Relaxed structures from a DFT study of these cases:
- the reaction C4H9S* + H2 → BuSH + H* at a full inhibitor layer of butanethiol (bound by BuSH + OH* → C4H9S* + H2O; 3.3 per nm²) on amorphous HfO2 with 6.7 OH per nm²
- H2 adsorbed on a full inhibitor layer of butanethiol (bound by BuSH + OH* → C4H9S* + H2O; 3.3 per nm²) on amorphous HfO2 with 6.7 OH per nm²

They can include metastable forms and reference structures, such as a clean host or a free molecule. Learned potentials proposed many of the starting structures, and made any amorphous part.

A slab (C16H46Hf28O59S4), relaxed in r2SCAN+rVV10 with the first 49 atoms held:
153
Lattice="11.0452 0 0 -0.3012 10.8186 0 0 0 32.5" pbc="T T F"
H 3.936 6.808 6
O 4.147 7.473 6.655
H 0.503 1.544 7.021
H 2.618 3.776 7.005
O 1.034 0.885 7.479
O 1.971 3.436 7.627
H 6.892 8.544 7.691
O 1.544 9.102 7.869
O 9.528 8.735 8.066
Hf 3.057 7.979 8.209
H 4.377 10.627 8.22
O 2.018 6.307 8.3
O 4.565 9.685 8.312
O 6.901 8.257 8.61
Hf -0.088 9.996 8.559
O 10.165 4.413 8.75
Hf 2.333 1.742 8.914
O 4.261 1.958 8.916
Hf 1.026 4.792 8.981
H 6.879 6.044 8.958
O 9.872 0.572 9.287
O 6.962 5.309 9.578
O 7.571 2.533 9.751
Hf 8.725 8.243 9.782
O 1.72 0.124 9.932
Hf 5.617 9.168 10.042
O 1.548 3.061 10.13
Hf 8.717 4.309 10.109
O 3.958 7.954 10.117
Hf 5.618 2.347 10.356
O 9.403 6.454 10.389
O 10.53 9.066 10.431
O 5.564 0.263 10.567
Hf 8.797 1.012 10.78
O 7.66 9.826 10.836
O 0.983 5.385 10.872
O 5.046 4.194 10.951
O 6.887 7.56 10.973
O 9.74 2.813 11.216
Hf 6.206 5.764 11.69
O 1.466 8.172 11.661
Hf 0.733 10.249 11.7
Hf -0.152 6.857 11.828
Hf 0.517 3.438 11.92
O 7.726 4.499 11.956
O 4.279 2.079 12.061
O 6.846 1.814 12.203
Hf 3.387 7.977 12.179
O 5.192 9.052 12.168
O 9.964 0.188 12.263
O 1.004 1.499 12.358
O 4.177 6.15 12.357
O 10.279 5.031 12.605
O 2.802 10.185 12.59
Hf 5.128 0.315 12.682
Hf 7.376 8.717 12.737
Hf 4.023 3.962 12.802
O 9.396 8.116 12.798
O 2.039 4.135 13.184
O 6.818 6.872 13.398
O 6.657 10.449 13.545
Hf 7.379 3.183 13.595
O 5.774 4.391 13.614
O 0.424 9.896 13.711
O 0.403 6.842 13.904
Hf 10.774 1.071 13.993
O 8.836 1.797 14.29
O -0.03 3.14 14.256
O 3.043 8.066 14.268
O 3.785 2.765 14.53
O 4.42 0.148 14.648
Hf 10.282 5.125 14.587
Hf 10.132 8.612 14.74
Hf 2.223 10.08 14.747
O 8.281 4.744 14.806
O 7.898 8.705 14.915
O 6.455 1.928 15.043
O 1.57 1.161 15.057
Hf 1.927 3.315 15.139
Hf 7.875 0.259 15.161
H 4.896 7.54 15.198
Hf 7.51 6.66 15.266
O 3.304 5.217 15.421
Hf 1.891 6.818 15.41
O 9.574 10.536 15.353
O 9.523 6.831 15.597
O 0.821 5.02 15.849
O 5.486 7.098 15.837
O 0.916 8.593 15.818
Hf 4.619 1.704 15.994
H 6.293 3.581 16.699
O 5.334 3.602 16.8
O 2.854 2.691 16.939
Hf 4.539 5.543 16.916
H 8.149 3.865 17.066
O 3.016 7.067 17.17
S 3.077 10.437 17.236
S 6.759 0.499 17.431
H 1.194 0.567 17.46
H 3.08 7.938 17.593
H 2.936 3.297 17.704
S 7.085 5.929 17.728
H 5.599 9.088 17.668
H 10.267 2.779 17.954
C 7.995 4.365 18.028
H 9.972 5.227 18.105
H 0.793 8.907 18.106
C 1.868 0.084 18.17
H 7.266 9.211 18.25
C 6.285 9.693 18.264
H 9.97 10.515 18.548
H 7.352 3.732 18.644
C 9.335 4.569 18.708
C 0.896 9.713 18.837
H 2.172 0.837 18.899
C 10.028 3.226 18.929
H 4.957 2.953 19.093
H 9.666 8.104 19.144
S 3.596 4.96 19.163
H 0.961 4.04 19.296
H 9.328 2.533 19.411
C 10.553 10.072 19.365
H 9.183 5.076 19.668
H 4.781 7.925 19.697
H 1.522 9.333 19.653
C 5.773 9.835 19.685
H 4.85 10.426 19.675
C 0.246 3.361 19.764
H 0.739 2.396 19.896
C 4.541 3.567 19.896
C 9.816 8.86 19.921
H 10.936 0.028 20.136
H 6.289 4.744 20.316
H 6.422 7.873 20.293
C 5.505 8.472 20.313
H 8.835 9.131 20.316
H 6.5 10.396 20.285
H 6.864 2.283 20.431
H 3.815 2.956 20.439
H 10.383 8.39 20.729
H 0.015 3.757 20.756
C 5.653 4.015 20.831
C 6.495 2.834 21.306
H 8.33 3.939 21.633
H 5.224 4.543 21.689
C 4.978 8.576 21.736
H 4.049 9.151 21.768
H 5.858 2.13 21.854
C 7.669 3.259 22.177
H 4.773 7.589 22.154
H 5.699 9.076 22.388
H 8.264 2.402 22.498
H 7.325 3.783 23.071

A slab (C16H48Hf28O59S4), relaxed in r2SCAN+rVV10 with the first 49 atoms held:
155
Lattice="11.0452 0 0 -0.3012 10.8186 0 0 0 32.5" pbc="T T F"
H 3.936 6.808 6
O 4.147 7.473 6.655
H 0.503 1.544 7.021
H 2.618 3.776 7.005
O 1.034 0.885 7.479
O 1.971 3.436 7.627
H 6.892 8.544 7.691
O 1.544 9.102 7.869
O 9.528 8.735 8.066
Hf 3.057 7.979 8.209
H 4.377 10.627 8.22
O 2.018 6.307 8.3
O 4.565 9.685 8.312
O 6.901 8.257 8.61
Hf -0.088 9.996 8.559
O 10.165 4.413 8.75
Hf 2.333 1.742 8.914
O 4.261 1.958 8.916
Hf 1.026 4.792 8.981
H 6.879 6.044 8.958
O 9.872 0.572 9.287
O 6.962 5.309 9.578
O 7.571 2.533 9.751
Hf 8.725 8.243 9.782
O 1.72 0.124 9.932
Hf 5.617 9.168 10.042
O 1.548 3.061 10.13
Hf 8.717 4.309 10.109
O 3.958 7.954 10.117
Hf 5.618 2.347 10.356
O 9.403 6.454 10.389
O 10.53 9.066 10.431
O 5.564 0.263 10.567
Hf 8.797 1.012 10.78
O 7.66 9.826 10.836
O 0.983 5.385 10.872
O 5.046 4.194 10.951
O 6.887 7.56 10.973
O 9.74 2.813 11.216
Hf 6.206 5.764 11.69
O 1.466 8.172 11.661
Hf 0.733 10.249 11.7
Hf -0.152 6.857 11.828
Hf 0.517 3.438 11.92
O 7.726 4.499 11.956
O 4.279 2.079 12.061
O 6.846 1.814 12.203
Hf 3.387 7.977 12.179
O 5.192 9.052 12.168
O 9.964 0.188 12.263
O 1.004 1.499 12.357
O 4.177 6.151 12.357
O 10.279 5.031 12.605
O 2.802 10.185 12.59
Hf 5.128 0.315 12.682
Hf 7.376 8.717 12.737
Hf 4.023 3.963 12.802
O 9.396 8.116 12.798
O 2.038 4.136 13.183
O 6.818 6.871 13.399
O 6.657 10.449 13.544
Hf 7.378 3.183 13.596
O 5.774 4.392 13.614
O 0.424 9.896 13.71
O 0.403 6.842 13.904
Hf 10.774 1.071 13.992
O 8.836 1.797 14.29
O -0.03 3.14 14.254
O 3.043 8.067 14.268
O 3.785 2.766 14.53
O 4.42 0.148 14.647
Hf 10.282 5.126 14.587
Hf 10.133 8.612 14.741
Hf 2.223 10.08 14.746
O 8.281 4.744 14.806
O 7.898 8.705 14.915
O 6.455 1.928 15.042
O 1.57 1.162 15.056
Hf 1.926 3.314 15.138
Hf 7.875 0.258 15.16
H 4.897 7.539 15.2
Hf 7.509 6.659 15.267
O 3.305 5.218 15.42
Hf 1.891 6.818 15.41
O 9.574 10.535 15.352
O 9.523 6.831 15.597
O 0.821 5.019 15.848
O 5.487 7.098 15.84
O 0.916 8.592 15.819
Hf 4.618 1.703 15.994
H 6.294 3.58 16.708
O 5.334 3.601 16.8
O 2.853 2.692 16.937
Hf 4.538 5.541 16.917
H 8.155 3.867 17.069
O 3.016 7.067 17.171
S 3.075 10.438 17.235
H 1.181 0.547 17.441
S 6.757 0.497 17.429
H 3.079 7.939 17.593
H 2.932 3.299 17.703
S 7.085 5.927 17.731
H 5.596 9.087 17.668
H 10.273 2.786 17.954
C 7.996 4.364 18.032
H 9.97 5.231 18.126
H 0.799 8.9 18.122
C 1.859 0.083 18.159
H 7.264 9.209 18.248
C 6.283 9.691 18.263
H 7.351 3.729 18.643
H 9.971 10.515 18.558
C 9.332 4.567 18.72
C 0.899 9.715 18.842
H 2.154 0.849 18.878
C 10.027 3.223 18.932
H 4.927 2.933 19.077
S 3.589 4.954 19.16
H 9.669 8.104 19.152
H 0.955 4.04 19.319
H 9.326 2.523 19.403
C 10.556 10.072 19.373
H 9.175 5.064 19.684
H 4.783 7.921 19.697
H 1.532 9.35 19.66
C 5.774 9.833 19.685
H 4.851 10.425 19.676
C 0.241 3.351 19.774
H 0.738 2.387 19.893
C 4.516 3.545 19.883
C 9.821 8.859 19.93
H 10.94 0.028 20.144
H 6.273 4.702 20.322
H 6.424 7.871 20.292
C 5.507 8.47 20.312
H 8.84 9.13 20.327
H 6.502 10.393 20.283
H 6.828 2.235 20.398
H 3.781 2.937 20.419
H 10.388 8.387 20.736
H 0.005 3.732 20.771
C 5.631 3.971 20.826
C 6.463 2.774 21.281
H 2.927 0.444 21.452
H 2.256 0.74 21.571
H 8.308 3.856 21.628
H 5.206 4.488 21.692
C 4.982 8.573 21.737
H 5.819 2.067 21.817
H 4.047 9.137 21.769
C 7.64 3.175 22.16
H 4.788 7.585 22.158
H 5.699 9.083 22.385
H 8.226 2.307 22.468
H 7.3 3.687 23.064

A slab (C16H48Hf28O59S4), relaxed in r2SCAN+rVV10 with the first 49 atoms held:
155
Lattice="11.0452 0 0 -0.3012 10.8186 0 0 0 32.5" pbc="T T F"
H 3.936 6.808 6
O 4.147 7.473 6.655
H 0.503 1.544 7.021
H 2.618 3.776 7.005
O 1.034 0.885 7.479
O 1.971 3.436 7.627
H 6.892 8.544 7.691
O 1.544 9.102 7.869
O 9.528 8.735 8.066
Hf 3.057 7.979 8.209
H 4.377 10.627 8.22
O 2.018 6.307 8.3
O 4.565 9.685 8.312
O 6.901 8.257 8.61
Hf -0.088 9.996 8.559
O 10.165 4.413 8.75
Hf 2.333 1.742 8.914
O 4.261 1.958 8.916
Hf 1.026 4.792 8.981
H 6.879 6.044 8.958
O 9.872 0.572 9.287
O 6.962 5.309 9.578
O 7.571 2.533 9.751
Hf 8.725 8.243 9.782
O 1.72 0.124 9.932
Hf 5.617 9.168 10.042
O 1.548 3.061 10.13
Hf 8.717 4.309 10.109
O 3.958 7.954 10.117
Hf 5.618 2.347 10.356
O 9.403 6.454 10.389
O 10.53 9.066 10.431
O 5.564 0.263 10.567
Hf 8.797 1.012 10.78
O 7.66 9.826 10.836
O 0.983 5.385 10.872
O 5.046 4.194 10.951
O 6.887 7.56 10.973
O 9.74 2.813 11.216
Hf 6.206 5.764 11.69
O 1.466 8.172 11.661
Hf 0.733 10.249 11.7
Hf -0.152 6.857 11.828
Hf 0.517 3.438 11.92
O 7.726 4.499 11.956
O 4.279 2.079 12.061
O 6.846 1.814 12.203
Hf 3.387 7.977 12.179
O 5.192 9.052 12.168
O 9.966 0.187 12.262
O 1.005 1.499 12.358
O 4.178 6.151 12.357
O 10.278 5.032 12.606
O 2.802 10.185 12.591
Hf 5.129 0.316 12.682
Hf 7.376 8.716 12.736
Hf 4.022 3.963 12.801
O 9.396 8.116 12.798
O 2.037 4.136 13.183
O 6.819 6.871 13.401
O 6.658 10.448 13.542
Hf 7.378 3.183 13.596
O 5.774 4.391 13.613
O 0.426 9.896 13.711
O 0.4 6.843 13.905
Hf 10.775 1.071 13.992
O 8.837 1.794 14.286
O -0.031 3.14 14.254
O 3.042 8.068 14.268
O 3.783 2.768 14.527
O 4.419 0.152 14.645
Hf 10.279 5.125 14.588
Hf 10.134 8.611 14.741
Hf 2.226 10.081 14.747
O 8.277 4.744 14.813
O 7.899 8.707 14.916
O 6.455 1.924 15.038
O 1.57 1.161 15.057
Hf 1.926 3.314 15.137
Hf 7.88 0.253 15.157
H 4.896 7.552 15.206
Hf 7.507 6.663 15.271
O 3.304 5.222 15.416
Hf 1.889 6.819 15.408
O 9.577 10.535 15.353
O 9.521 6.832 15.599
O 0.82 5.019 15.848
O 5.484 7.107 15.844
O 0.916 8.594 15.821
Hf 4.619 1.709 15.99
H 6.299 3.586 16.697
O 5.34 3.613 16.786
O 2.857 2.691 16.933
Hf 4.534 5.545 16.914
H 8.143 3.888 17.1
O 3.006 7.063 17.174
S 3.095 10.443 17.238
S 6.776 0.542 17.419
H 1.201 0.553 17.466
H 3.063 7.933 17.599
H 2.94 3.302 17.698
S 7.073 5.953 17.745
H 10.23 2.789 18.005
H 5.548 9.24 18.027
C 7.978 4.389 18.061
H 0.791 8.92 18.127
C 1.888 0.088 18.175
H 9.957 5.242 18.16
H 7.305 9.267 18.26
C 6.379 9.827 18.417
H 7.327 3.757 18.668
H 10 10.519 18.706
C 9.311 4.587 18.756
H 2.188 0.853 18.894
C 0.942 9.715 18.862
C 9.995 3.24 18.98
H 5.023 2.974 19.085
S 3.572 4.917 19.142
H 0.934 4.039 19.345
H 9.738 8.111 19.333
H 9.29 2.552 19.463
H 4.502 7.91 19.531
C 10.64 10.079 19.481
H 1.61 9.317 19.634
H 9.152 5.092 19.715
C 0.215 3.365 19.813
H 0.702 2.396 19.941
C 4.558 3.559 19.883
C 6.196 10.154 19.89
H 5.327 10.813 20.005
C 9.949 8.868 20.095
H 0.034 0.038 20.241
H 7.067 10.725 20.231
H 3.847 2.908 20.4
H 6.248 4.799 20.357
H 6.901 2.362 20.504
H 6.804 8.183 20.519
C 4.653 8.243 20.56
H 9.003 9.138 20.566
C 6.011 8.903 20.749
H -0.011 3.76 20.806
H 3.845 8.937 20.805
C 5.62 4.051 20.854
H 10.579 8.4 20.856
H 4.542 7.358 21.187
H 2.691 0.205 21.427
C 6.483 2.9 21.363
H 5.143 4.567 21.693
H 8.276 4.053 21.754
H 6.138 9.18 21.8
H 2.329 0.687 21.862
H 5.849 2.176 21.888
C 7.61 3.361 22.276
H 8.213 2.521 22.626
H 7.219 3.88 23.154

A slab (C16H46Hf28O59S4), relaxed in r2SCAN+rVV10 with the first 49 atoms held:
153
Lattice="11.0452 0 0 -0.3012 10.8186 0 0 0 32.5" pbc="T T F"
H 3.936 6.808 6
O 4.147 7.473 6.655
H 0.503 1.544 7.021
H 2.618 3.776 7.005
O 1.034 0.885 7.479
O 1.971 3.436 7.627
H 6.892 8.544 7.691
O 1.544 9.102 7.869
O 9.528 8.735 8.066
Hf 3.057 7.979 8.209
H 4.377 10.627 8.22
O 2.018 6.307 8.3
O 4.565 9.685 8.312
O 6.901 8.257 8.61
Hf -0.088 9.996 8.559
O 10.165 4.413 8.75
Hf 2.333 1.742 8.914
O 4.261 1.958 8.916
Hf 1.026 4.792 8.981
H 6.879 6.044 8.958
O 9.872 0.572 9.287
O 6.962 5.309 9.578
O 7.571 2.533 9.751
Hf 8.725 8.243 9.782
O 1.72 0.124 9.932
Hf 5.617 9.168 10.042
O 1.548 3.061 10.13
Hf 8.717 4.309 10.109
O 3.958 7.954 10.117
Hf 5.618 2.347 10.356
O 9.403 6.454 10.389
O 10.53 9.066 10.431
O 5.564 0.263 10.567
Hf 8.797 1.012 10.78
O 7.66 9.826 10.836
O 0.983 5.385 10.872
O 5.046 4.194 10.951
O 6.887 7.56 10.973
O 9.74 2.813 11.216
Hf 6.206 5.764 11.69
O 1.466 8.172 11.661
Hf 0.733 10.249 11.7
Hf -0.152 6.857 11.828
Hf 0.517 3.438 11.92
O 7.726 4.499 11.956
O 4.279 2.079 12.061
O 6.846 1.814 12.203
Hf 3.387 7.977 12.179
O 5.192 9.052 12.168
O 9.964 0.188 12.263
O 1.004 1.499 12.358
O 4.177 6.15 12.357
O 10.279 5.031 12.605
O 2.801 10.185 12.591
Hf 5.128 0.315 12.682
Hf 7.376 8.717 12.737
Hf 4.023 3.963 12.803
O 9.396 8.116 12.799
O 2.038 4.135 13.184
O 6.818 6.872 13.398
O 6.657 10.449 13.545
Hf 7.379 3.183 13.595
O 5.774 4.391 13.615
O 0.424 9.896 13.711
O 0.402 6.842 13.904
Hf 10.773 1.071 13.993
O 8.836 1.797 14.291
O -0.03 3.14 14.254
O 3.043 8.067 14.268
O 3.784 2.766 14.53
O 4.42 0.148 14.648
Hf 10.282 5.125 14.587
Hf 10.132 8.612 14.74
Hf 2.223 10.08 14.747
O 8.281 4.744 14.805
O 7.897 8.705 14.915
O 6.455 1.927 15.042
O 1.569 1.161 15.057
Hf 1.926 3.313 15.138
Hf 7.875 0.258 15.161
H 4.896 7.537 15.196
Hf 7.509 6.659 15.266
O 3.305 5.218 15.421
Hf 1.891 6.818 15.409
O 9.573 10.535 15.353
O 9.523 6.831 15.597
O 0.821 5.019 15.849
O 5.486 7.097 15.836
O 0.916 8.592 15.818
Hf 4.619 1.704 15.994
H 6.294 3.58 16.709
O 5.334 3.601 16.802
O 2.853 2.691 16.938
Hf 4.538 5.542 16.916
H 8.155 3.871 17.064
O 3.017 7.068 17.169
S 3.078 10.437 17.234
S 6.758 0.499 17.432
H 1.195 0.566 17.466
H 3.083 7.942 17.586
H 2.932 3.299 17.703
S 7.085 5.93 17.729
H 5.598 9.087 17.659
H 10.283 2.798 17.939
C 7.997 4.367 18.028
H 9.971 5.237 18.122
H 0.801 8.902 18.099
C 1.871 0.08 18.172
H 7.261 9.209 18.253
C 6.28 9.69 18.262
H 7.353 3.731 18.639
H 9.974 10.507 18.552
C 9.335 4.569 18.715
C 0.901 9.704 18.834
H 2.176 0.828 18.906
C 10.03 3.225 18.919
H 4.934 2.941 19.087
H 9.672 8.089 19.112
S 3.588 4.957 19.16
H 0.957 4.034 19.328
H 9.326 2.52 19.378
C 10.556 10.055 19.364
H 1.529 9.322 19.648
H 9.177 5.062 19.68
H 4.762 7.921 19.67
C 5.757 9.83 19.679
H 4.836 10.425 19.663
C 0.236 3.345 19.773
H 0.728 2.378 19.893
C 4.523 3.558 19.89
C 9.821 8.833 19.901
H 10.936 0 20.146
H 6.277 4.726 20.314
H 6.392 7.865 20.293
C 5.476 8.466 20.299
H 8.838 9.097 20.299
H 6.48 10.385 20.287
H 6.853 2.269 20.407
H 3.793 2.951 20.433
H 10.387 8.351 20.703
H -0.009 3.722 20.77
C 5.64 3.995 20.826
C 6.478 2.806 21.288
H 8.309 3.91 21.649
H 5.215 4.518 21.689
C 4.925 8.567 21.713
H 3.997 9.143 21.73
H 5.838 2.094 21.82
H 4.711 7.58 22.125
C 7.646 3.217 22.174
H 5.636 9.064 22.378
H 8.242 2.354 22.478
H 7.297 3.719 23.079

A slab (C12H38Hf28O59S3), relaxed in r2SCAN+rVV10 with the first 49 atoms held:
140
Lattice="11.0452 0 0 -0.3012 10.8186 0 0 0 32.5" pbc="T T F"
H 3.936 6.808 6
O 4.147 7.473 6.655
H 0.503 1.544 7.021
H 2.618 3.776 7.005
O 1.034 0.885 7.479
O 1.971 3.436 7.627
H 6.892 8.544 7.691
O 1.544 9.102 7.869
O 9.528 8.735 8.066
Hf 3.057 7.979 8.209
H 4.377 10.627 8.22
O 2.018 6.307 8.3
O 4.565 9.685 8.312
O 6.901 8.257 8.61
Hf -0.088 9.996 8.559
O 10.165 4.413 8.75
Hf 2.333 1.742 8.914
O 4.261 1.958 8.916
Hf 1.026 4.792 8.981
H 6.879 6.044 8.958
O 9.872 0.572 9.287
O 6.962 5.309 9.578
O 7.571 2.533 9.751
Hf 8.725 8.243 9.782
O 1.72 0.124 9.932
Hf 5.617 9.168 10.042
O 1.548 3.061 10.13
Hf 8.717 4.309 10.109
O 3.958 7.954 10.117
Hf 5.618 2.347 10.356
O 9.403 6.454 10.389
O 10.53 9.066 10.431
O 5.564 0.263 10.567
Hf 8.797 1.012 10.78
O 7.66 9.826 10.836
O 0.983 5.385 10.872
O 5.046 4.194 10.951
O 6.887 7.56 10.973
O 9.74 2.813 11.216
Hf 6.206 5.764 11.69
O 1.466 8.172 11.661
Hf 0.733 10.249 11.7
Hf -0.152 6.857 11.828
Hf 0.517 3.438 11.92
O 7.726 4.499 11.956
O 4.279 2.079 12.061
O 6.846 1.814 12.203
Hf 3.387 7.977 12.179
O 5.192 9.052 12.168
O 9.952 0.192 12.272
O 0.996 1.5 12.363
O 4.178 6.147 12.356
O 10.279 5.033 12.606
O 2.796 10.182 12.586
Hf 5.131 0.309 12.671
Hf 7.379 8.717 12.737
Hf 4.017 3.972 12.787
O 9.402 8.116 12.795
O 2.032 4.142 13.182
O 6.816 6.869 13.398
O 6.65 10.444 13.544
Hf 7.386 3.172 13.601
O 5.766 4.366 13.62
O 0.425 9.901 13.711
O 0.406 6.846 13.906
Hf 10.758 1.071 14.003
O 8.828 1.804 14.325
O -0.037 3.145 14.262
O 3.048 8.07 14.264
O 3.757 2.77 14.51
O 4.418 0.161 14.621
Hf 10.277 5.135 14.587
Hf 10.138 8.618 14.741
Hf 2.225 10.091 14.749
O 8.275 4.752 14.801
O 7.906 8.708 14.896
O 1.567 1.163 15.068
O 6.453 1.905 15.082
Hf 1.903 3.331 15.14
Hf 7.861 0.216 15.179
H 4.904 7.565 15.223
Hf 7.51 6.667 15.269
O 3.303 5.216 15.417
Hf 1.898 6.826 15.408
O 9.577 10.531 15.363
O 9.526 6.838 15.598
O 5.492 7.096 15.842
O 0.934 8.607 15.82
Hf 4.601 1.747 15.929
O 0.816 5.029 15.852
H 6.292 3.578 16.671
O 5.338 3.583 16.816
H 6.962 0.117 16.86
O 2.848 2.714 16.926
Hf 4.543 5.543 16.913
H 8.126 3.841 17.052
O 3.03 7.068 17.161
S 3.233 10.463 17.217
H 1.398 0.64 17.623
H 3.135 7.931 17.589
H 2.929 3.315 17.696
S 7.087 5.914 17.723
H 10.243 2.752 17.868
C 7.99 4.347 18.015
H 9.972 5.199 18.06
H 0.985 8.935 18.079
C 2.09 0.088 18.262
H 7.353 3.724 18.647
C 9.346 4.538 18.669
H 10.202 10.53 18.689
C 10.034 3.188 18.856
C 1.12 9.682 18.864
H 2.45 0.774 19.031
H 9.906 8.073 19.05
H 4.925 2.957 19.121
H 0.977 3.99 19.184
S 3.591 4.979 19.156
H 9.344 2.494 19.351
C -0.251 10.007 19.451
H 9.218 5.034 19.637
H 1.765 9.236 19.63
H 0.769 2.329 19.747
C 0.276 3.299 19.655
C 4.526 3.595 19.913
C 10.053 8.752 19.894
H 6.292 4.76 20.292
H 9.07 8.986 20.305
H -0.148 10.703 20.291
H 6.834 2.292 20.47
H 3.797 3.006 20.476
H 0.076 3.671 20.663
H 10.618 8.21 20.657
C 5.651 4.052 20.829
C 6.481 2.873 21.33
H 8.336 3.96 21.608
H 5.234 4.608 21.675
H 5.841 2.195 21.905
C 7.67 3.305 22.176
H 8.255 2.447 22.512
H 7.345 3.857 23.061
